Relaxed point defects in Zr2TiN (Immm)

Each is one defect in a periodic cell, named by the atoms that it adds and removes. Nearby atoms may have rearranged, and its site needn't be the most stable one. Unless it was free, the lattice is the bulk crystal's, which may come from another functional.

Cr in place of one Ti atom (CrN15Ti14Zr30, net moment 1.9 μB), relaxed in r2SCAN:
60
Lattice="0 0 -9.9653 -8.3156 -6.1255 4.9826 -8.3156 6.1255 -4.9826" pbc="T T T"
Zr -11.644 2.05 -11.488
Zr -4.987 2.05 -11.488
Zr -8.316 2.053 -11.491
N -13.312 2.041 -9.965
N -9.977 2.042 -9.965
N -6.654 2.042 -9.965
N -3.319 2.041 -9.965
Ti -9.981 4.085 -9.965
Ti -6.65 4.085 -9.965
Zr -11.644 2.05 -8.443
Zr -4.987 2.05 -8.443
Zr -8.316 2.053 -8.439
Zr -9.972 -4.116 -6.505
Zr -6.659 -4.116 -6.505
Zr -13.299 0 -6.503
Zr -9.971 0 -6.508
Zr -6.66 0 -6.508
Zr -3.332 0 -6.503
Zr 0 0 -6.501
Zr -9.972 4.116 -6.505
Zr -6.659 4.116 -6.505
N -8.316 -4.113 -4.983
Ti -8.316 -2.058 -4.983
Ti -11.629 -2.045 -4.983
Ti -5.002 -2.045 -4.983
N -14.963 0 -4.983
N -11.631 0 -4.983
N -8.316 0 -4.983
N -5 0 -4.983
N -1.668 0 -4.983
Ti -11.629 2.045 -4.983
Ti -5.002 2.045 -4.983
Ti -8.316 2.058 -4.983
N -8.316 4.113 -4.983
Zr -9.972 -4.116 -3.46
Zr -6.659 -4.116 -3.46
Zr -13.299 0 -3.462
Zr -9.971 0 -3.457
Zr -6.66 0 -3.457
Zr -3.332 0 -3.462
Zr 0 0 -3.464
Zr -9.972 4.116 -3.46
Zr -6.659 4.116 -3.46
Zr -8.316 -2.053 -1.526
Zr -11.644 -2.05 -1.522
Zr -4.987 -2.05 -1.522
Ti -9.981 -4.085 0
Ti -6.65 -4.085 0
N -13.312 -2.041 0
N -9.977 -2.042 0
N -6.654 -2.042 0
N -3.319 -2.041 0
Ti -13.284 0 0
Ti -9.972 0 0
Ti -6.66 0 0
Ti -3.347 0 0
Cr 0 0 0
Zr -8.316 -2.053 1.526
Zr -11.644 -2.05 1.522
Zr -4.987 -2.05 1.522

Cr in place of one N atom (CrN14Ti15Zr30), relaxed in r2SCAN:
60
Lattice="0 0 -9.9653 -8.3156 -6.1255 4.9826 -8.3156 6.1255 -4.9826" pbc="T T T"
Zr -11.644 2.044 -11.474
Zr -8.317 2.013 -11.491
Zr -4.98 2.013 -11.491
N -13.327 2.046 -9.974
N -9.975 2.036 -9.96
N -6.648 1.989 -9.965
N -3.321 2.036 -9.96
Ti -6.648 4.005 -9.982
Ti -10.04 4.073 -9.991
Ti -13.294 0.002 -9.923
Ti -9.993 0.002 -9.944
Ti -6.649 0.003 -9.949
Ti -3.303 0.002 -9.944
Ti -0.002 0.002 -9.923
Zr -8.319 2.05 -8.441
Zr -4.977 2.05 -8.441
Zr -11.653 2.064 -8.438
Zr -6.648 4.246 -6.604
Zr -9.968 -4.081 -6.491
Zr -13.204 0.002 -6.513
Zr -9.92 0.003 -6.546
Zr -6.648 0.003 -6.529
Zr -3.376 0.003 -6.546
Zr -0.093 0.002 -6.513
Zr -9.968 4.085 -6.491
N -8.285 -4.079 -4.991
Ti -11.573 -2.052 -5.008
Ti -8.272 -2.053 -5.027
Ti -5.025 -2.053 -5.027
N -11.527 0.002 -5.037
N -8.288 0.002 -5.009
N -5.008 0.002 -5.009
N -1.769 0.002 -5.037
Ti -11.573 2.057 -5.007
Ti -8.272 2.057 -5.026
Ti -5.025 2.057 -5.026
N -8.285 4.084 -4.991
Cr -14.965 0.004 -4.505
Zr -9.959 -4.061 -3.456
Zr -6.648 -4.084 -3.46
Zr -9.904 0.002 -3.475
Zr -6.648 0.002 -3.483
Zr -3.393 0.002 -3.475
Zr -9.959 4.066 -3.455
Zr -6.648 4.088 -3.46
Zr -12.941 0.002 -3.332
Zr -0.355 0.001 -3.332
Zr -11.644 -2.04 -1.509
Zr -8.316 -2.008 -1.525
Zr -4.98 -2.008 -1.525
Ti -10.038 -4.069 -0.025
Ti -6.648 -3.998 -0.019
N -13.327 -2.042 -0.008
N -9.975 -2.032 0.005
N -6.648 -1.983 0.001
N -3.321 -2.032 0.005
Zr -11.653 -2.06 1.527
Zr -8.319 -2.045 1.525
Zr -4.977 -2.044 1.525
Zr -6.648 -4.242 3.36

V in place of one Zr atom (N15Ti15VZr29, net moment 1.1 μB), relaxed in r2SCAN:
60
Lattice="0 0 -9.9653 -8.3156 -6.1255 4.9826 -8.3156 6.1255 -4.9826" pbc="T T T"
Zr -11.637 2.046 -11.489
Zr -8.311 2.02 -11.491
Zr -4.985 2.046 -11.489
Ti -13.291 0.002 -9.962
Ti -9.976 0.002 -9.952
Ti -6.646 0.002 -9.952
Ti -3.332 0.002 -9.962
N -13.308 2.045 -9.952
N -9.975 2.047 -9.96
N -6.648 2.047 -9.96
N -3.315 2.045 -9.952
Ti -9.932 4.094 -10.022
Ti -6.691 4.094 -10.022
Zr -11.636 2.061 -8.44
Zr -8.311 2.064 -8.438
Zr -4.987 2.061 -8.44
Zr -9.971 -4.094 -6.492
Zr -6.652 -4.094 -6.492
Zr -13.316 0.002 -6.509
Zr -9.98 0.002 -6.503
Zr -6.643 0.002 -6.503
Zr -3.307 0.002 -6.509
Zr -9.971 4.098 -6.492
Zr -6.652 4.098 -6.492
Ti -8.311 -6.123 -4.979
N -8.311 -4.09 -4.952
Ti -11.636 -2.039 -4.981
Ti -8.311 -2.046 -4.97
Ti -4.987 -2.039 -4.981
N -15.013 0.002 -5.035
N -11.648 0.002 -4.982
N -8.311 0.002 -4.99
N -4.975 0.002 -4.981
N -1.609 0.002 -5.035
Ti -11.636 2.044 -4.98
Ti -4.987 2.044 -4.98
Ti -8.311 2.05 -4.969
N -8.311 4.094 -4.952
Zr -13.331 0.002 -3.476
Zr -9.976 0.002 -3.458
Zr -6.647 0.002 -3.458
Zr -3.292 0.002 -3.476
Zr -9.966 -4.123 -3.426
Zr -6.657 -4.123 -3.426
Zr -9.966 4.128 -3.426
Zr -6.657 4.128 -3.426
V -8.312 -6.122 -1.455
Zr -11.638 -2.041 -1.523
Zr -8.311 -2.016 -1.525
Zr -4.985 -2.041 -1.523
Ti -9.932 -4.09 -0.057
Ti -6.69 -4.09 -0.057
N -13.308 -2.04 0.014
N -9.975 -2.042 0.005
N -6.648 -2.042 0.005
N -3.315 -2.04 0.014
Zr -8.311 -6.123 1.508
Zr -11.635 -2.056 1.525
Zr -8.311 -2.06 1.527
Zr -4.988 -2.056 1.525

V in place of one Ti atom (N15Ti14VZr30, net moment 1.3 μB), relaxed in r2SCAN:
60
Lattice="0 0 -9.9653 -8.3156 -6.1255 4.9826 -8.3156 6.1255 -4.9826" pbc="T T T"
Zr -11.638 2.05 -11.489
Zr -8.316 2.057 -11.492
Zr -4.993 2.05 -11.489
N -13.309 2.039 -9.965
N -9.975 2.045 -9.965
N -6.656 2.045 -9.965
N -3.323 2.039 -9.965
Ti -9.984 4.088 -9.965
Ti -6.648 4.088 -9.965
Zr -11.638 2.05 -8.442
Zr -8.316 2.057 -8.439
Zr -4.993 2.05 -8.442
Zr -9.971 -4.132 -6.507
Zr -6.66 -4.132 -6.507
Zr -13.293 0 -6.504
Zr -9.969 0 -6.507
Zr -6.662 0 -6.507
Zr -3.338 0 -6.504
Zr 0 0 -6.496
Zr -9.971 4.132 -6.507
Zr -6.66 4.132 -6.507
N -8.316 -4.114 -4.983
Ti -8.316 -2.067 -4.983
Ti -11.628 -2.046 -4.983
Ti -5.004 -2.046 -4.983
N -14.959 0 -4.983
N -11.629 0 -4.983
N -8.316 0 -4.983
N -5.003 0 -4.983
N -1.672 0 -4.983
Ti -11.628 2.046 -4.983
Ti -5.004 2.046 -4.983
Ti -8.316 2.067 -4.983
N -8.316 4.114 -4.983
Zr -9.971 -4.132 -3.459
Zr -6.66 -4.132 -3.459
Zr -13.293 0 -3.462
Zr -9.969 0 -3.458
Zr -6.662 0 -3.458
Zr -3.338 0 -3.462
Zr 0 0 -3.469
Zr -9.971 4.132 -3.459
Zr -6.66 4.132 -3.459
Zr -11.638 -2.05 -1.523
Zr -8.316 -2.057 -1.527
Zr -4.993 -2.05 -1.523
Ti -9.984 -4.088 0
Ti -6.648 -4.088 0
N -13.309 -2.039 0
N -9.975 -2.045 0
N -6.656 -2.045 0
N -3.323 -2.039 0
Ti -13.27 0 0
Ti -9.971 0 0
Ti -6.66 0 0
Ti -3.362 0 0
V 0 0 0
Zr -11.638 -2.05 1.523
Zr -8.316 -2.057 1.527
Zr -4.993 -2.05 1.523

V in place of one N atom (N14Ti15VZr30), relaxed in r2SCAN:
60
Lattice="0 0 -9.9653 -8.3156 -6.1255 4.9826 -8.3156 6.1255 -4.9826" pbc="T T T"
Zr -11.651 2.038 -11.479
Zr -8.3 2.062 -11.482
Zr -4.955 2.063 -11.479
Ti -10.035 0.029 -9.965
Ti -6.631 0.096 -9.964
N -13.328 2.007 -9.966
N -3.283 1.98 -9.965
N -9.975 2.05 -9.965
N -6.631 2.136 -9.965
Ti -10.022 4.074 -9.968
Ti -6.611 4.194 -9.966
Zr -11.651 2.041 -8.451
Zr -4.955 2.066 -8.451
Zr -8.408 -1.882 -8.408
Zr -8.3 2.064 -8.449
Zr -13.003 -0.215 -6.607
Zr -9.924 -4.131 -6.515
Zr -0.119 -0.052 -6.52
Zr -9.886 0.026 -6.516
Zr -6.63 0.028 -6.513
Zr -3.359 -0.045 -6.522
Zr -10.007 4.039 -6.493
Zr -6.662 4.087 -6.508
N -8.255 -4.099 -4.983
Ti -11.443 -2.117 -4.987
Ti -8.247 -2.064 -4.985
Ti -5.026 -2.082 -4.985
N -11.472 -0.088 -4.982
N -8.261 -0.003 -4.982
N -4.992 -0.032 -4.982
N -1.75 -0.01 -4.982
V -14.504 0.801 -4.963
Ti -11.634 1.952 -4.976
Ti -8.275 2.044 -4.979
Ti -5.005 2.018 -4.979
N -8.33 4.067 -4.98
Ti -8.308 6.098 -4.981
Zr -9.924 -4.129 -3.451
Zr -6.63 0.023 -3.452
Zr -10.007 4.042 -3.467
Zr -6.662 4.089 -3.452
Zr -6.637 -4.186 -3.397
Zr -12.994 -0.235 -3.351
Zr -3.359 -0.05 -3.441
Zr -0.125 -0.059 -3.44
Zr -9.883 0.02 -3.447
Zr -8.408 -1.886 -1.554
Zr -11.669 -2.087 -1.518
Zr -5.062 -2.104 -1.502
Ti -10.084 -4.086 0.005
Ti -7.313 -3.79 0.007
N -13.32 -2.075 0.004
N -3.385 -2.117 0.003
N -10.033 -2.01 0.003
N -6.716 -1.869 0
Ti -3.341 -0.051 0.001
Ti -13.306 -0.033 0.004
Zr -11.669 -2.081 1.526
Zr -5.064 -2.103 1.506
Zr -6.637 -4.194 3.392
